Relaxed structures from a DFT study of V at the coincidence interface of Cu(111) with β-Si3N4(0001)

They can include metastable forms and reference structures, such as a clean host or a free molecule. Learned potentials proposed many of the starting structures, and made any amorphous part.

A slab (Cu59N32Si24V, net moment 3.1 μB), relaxed in r2SCAN with the first 23 atoms held:
116
Lattice="7.5849 0 0 -3.7924 6.5687 0 0 0 37.65" pbc="T T F"
N 2.398 0.211 15.464
N 6.218 1.977 15.464
Si 0.215 2.674 15.516
N 0.006 4.386 15.549
N 2.779 4.402 15.464
Si -1.581 5.061 15.516
Si 1.384 5.423 15.516
Si 2.376 1.151 16.909
Si 5.415 1.488 16.909
N 1.024 2.183 16.947
N 3.798 2.197 16.91
Si 3.604 3.951 16.909
N -2.411 4.607 16.947
N 1.406 6.37 16.947
Cu 0.073 2.856 18.585
Cu -1.353 5.094 18.585
Cu 1.298 5.21 18.585
Cu 3.698 0.677 18.944
Cu 5.165 2.87 18.944
Cu 2.532 3.043 18.944
Cu 1.276 0.68 18.962
Cu 6.373 0.77 18.962
Cu 3.747 5.14 18.962
N 0.006 4.386 6.497
N 2.366 0.26 6.713
N 6.192 1.925 6.713
N 2.837 4.405 6.713
Si -0.025 2.709 6.967
Si 1.473 5.197 6.967
Si -1.43 5.251 6.967
Si 2.403 1.183 8.116
Si 5.373 1.495 8.116
Si 3.619 3.911 8.116
N 3.798 2.196 8.157
N 1.031 2.269 8.219
N -2.34 4.557 8.219
N 1.327 6.332 8.219
N 2.35 0.248 9.641
N 6.21 1.916 9.641
N 0.006 4.386 9.645
N 2.835 4.425 9.641
Si 0.184 2.659 9.695
Si -1.579 5.095 9.695
Si 1.413 5.404 9.695
Si 2.412 1.17 11.101
Si 5.38 1.509 11.101
N 1.013 2.192 11.132
N 3.798 2.196 11.111
Si 3.603 3.91 11.101
N -2.397 4.61 11.132
N 1.402 6.355 11.132
N 2.387 0.226 12.563
N 6.211 1.96 12.564
Si 0.203 2.672 12.588
N 0.006 4.386 12.589
N 2.797 4.404 12.563
Si -1.577 5.072 12.588
Si 1.392 5.414 12.588
Si 2.409 1.169 14.017
Si 5.383 1.508 14.017
N 1.011 2.185 14.038
N 3.798 2.196 14.044
Si 3.603 3.913 14.017
N -2.403 4.617 14.038
N 1.41 6.357 14.038
Cu 0.007 4.387 20.654
Cu -1.212 2.216 20.938
Cu 1.269 2.209 20.927
Cu -2.509 4.382 20.927
Cu 2.497 4.415 20.94
Cu -1.265 6.528 20.941
Cu 1.259 6.566 20.925
Cu 0.006 0.009 20.98
Cu 3.797 2.198 20.958
Cu 0.004 1.477 23.003
Cu 2.524 1.46 22.99
Cu 5.068 1.47 22.984
Cu -1.247 3.668 22.96
Cu 1.249 3.668 22.957
Cu 3.785 3.668 22.991
Cu -2.526 5.843 23.005
Cu 0.002 5.83 22.96
Cu 2.521 5.849 23.002
Cu 3.794 0.738 25.035
Cu 2.519 2.93 25.047
Cu 5.055 2.936 25.034
Cu -1.263 5.115 25.046
Cu 1.259 5.116 25.049
Cu 1.256 0.748 25.061
Cu 6.32 0.737 25.052
Cu 0.006 2.935 25.05
Cu 3.787 5.122 25.06
Cu -0.001 0.01 27.119
Cu 2.516 0.013 27.088
Cu 5.054 0.008 27.096
Cu -1.264 2.201 27.085
Cu 3.789 2.199 27.103
Cu -2.538 4.398 27.097
Cu 0.007 4.384 27.127
Cu 2.514 4.381 27.141
Cu 1.264 2.218 27.154
Cu 5.078 1.456 29.132
Cu -1.274 3.675 29.129
Cu -0.023 5.846 29.133
Cu 2.54 1.448 29.157
Cu -0.021 1.479 29.158
Cu 3.811 3.655 29.156
Cu -2.51 5.837 29.195
Cu 2.508 5.854 29.156
V 1.237 3.672 29.538
Cu 3.891 0.662 31.12
Cu 6.369 0.706 31.14
Cu 1.274 0.794 31.125
Cu 5.171 2.879 31.117
Cu 3.75 5.077 31.125
Cu 2.79 2.775 31.293

A slab (Cu59N32Si24V, net moment 3.4 μB), relaxed in r2SCAN with the first 23 atoms held:
116
Lattice="7.5849 0 0 -3.7924 6.5687 0 0 0 37.65" pbc="T T F"
N 2.398 0.211 15.464
N 6.218 1.977 15.464
Si 0.215 2.674 15.516
N 0.006 4.386 15.549
N 2.779 4.402 15.464
Si -1.581 5.061 15.516
Si 1.384 5.423 15.516
Si 2.376 1.151 16.909
Si 5.415 1.488 16.909
N 1.024 2.183 16.947
N 3.798 2.197 16.91
Si 3.604 3.951 16.909
N -2.411 4.607 16.947
N 1.406 6.37 16.947
Cu 0.073 2.856 18.585
Cu -1.353 5.094 18.585
Cu 1.298 5.21 18.585
Cu 3.698 0.677 18.944
Cu 5.165 2.87 18.944
Cu 2.532 3.043 18.944
Cu 1.276 0.68 18.962
Cu 6.373 0.77 18.962
Cu 3.747 5.14 18.962
N 0.006 4.386 6.496
N 2.367 0.259 6.713
N 6.192 1.924 6.712
N 2.838 4.405 6.712
Si -0.024 2.709 6.966
Si 1.474 5.197 6.966
Si -1.43 5.25 6.966
Si 2.404 1.184 8.116
Si 5.373 1.495 8.116
Si 3.619 3.911 8.116
N 3.799 2.196 8.156
N 1.032 2.269 8.218
N -2.339 4.556 8.218
N 1.327 6.332 8.217
N 2.35 0.248 9.641
N 6.211 1.916 9.64
N 0.006 4.386 9.644
N 2.836 4.426 9.64
Si 0.185 2.659 9.695
Si -1.578 5.095 9.695
Si 1.413 5.404 9.695
Si 2.412 1.17 11.101
Si 5.381 1.509 11.101
N 1.014 2.193 11.132
N 3.799 2.196 11.111
Si 3.603 3.911 11.101
N -2.397 4.61 11.131
N 1.402 6.355 11.131
N 2.387 0.226 12.563
N 6.211 1.96 12.563
Si 0.203 2.672 12.588
N 0.006 4.386 12.59
N 2.797 4.404 12.563
Si -1.577 5.072 12.588
Si 1.392 5.414 12.588
Si 2.41 1.169 14.017
Si 5.383 1.508 14.017
N 1.011 2.185 14.038
N 3.798 2.196 14.043
Si 3.603 3.913 14.017
N -2.403 4.617 14.038
N 1.41 6.357 14.038
Cu 0.004 4.386 20.653
Cu -1.216 2.214 20.941
Cu 1.266 2.208 20.926
Cu -2.511 4.382 20.926
Cu 2.494 4.415 20.94
Cu -1.267 6.527 20.939
Cu 1.259 6.566 20.928
Cu 0.004 0.007 20.982
Cu 3.796 2.196 20.958
Cu 0.001 1.475 23.008
Cu 2.521 1.457 22.986
Cu 5.066 1.47 22.99
Cu -1.251 3.668 22.959
Cu 1.243 3.668 22.954
Cu 3.784 3.669 22.985
Cu -2.528 5.842 23.007
Cu -0.002 5.83 22.959
Cu 2.52 5.848 23.007
Cu 3.79 0.733 25.037
Cu 2.515 2.928 25.024
Cu 5.053 2.936 25.036
Cu 1.254 0.74 25.064
Cu 6.317 0.735 25.065
Cu -0.005 2.937 25.051
Cu -1.266 5.114 25.052
Cu 1.25 5.118 25.051
Cu 3.789 5.122 25.063
Cu 2.524 0.009 27.105
Cu 5.046 0.005 27.117
Cu 7.574 0.01 27.139
Cu -1.271 2.205 27.105
Cu 1.252 2.208 27.102
Cu 3.783 2.2 27.086
Cu -2.532 4.387 27.114
Cu -0.017 4.392 27.142
Cu 2.513 4.39 27.092
Cu 2.501 1.473 29.122
Cu 5.067 1.46 29.148
Cu 3.768 3.674 29.123
Cu -0.008 1.501 29.194
Cu -1.266 3.659 29.224
Cu 1.229 3.676 29.181
Cu -2.506 5.832 29.165
Cu -0.008 5.84 29.223
Cu 2.492 5.83 29.2
Cu 1.316 0.694 31.132
Cu 3.742 0.819 31.139
Cu 2.506 2.937 31.126
Cu 4.953 2.926 31.14
Cu 3.854 5.092 31.135
V 6.33 0.733 31.332
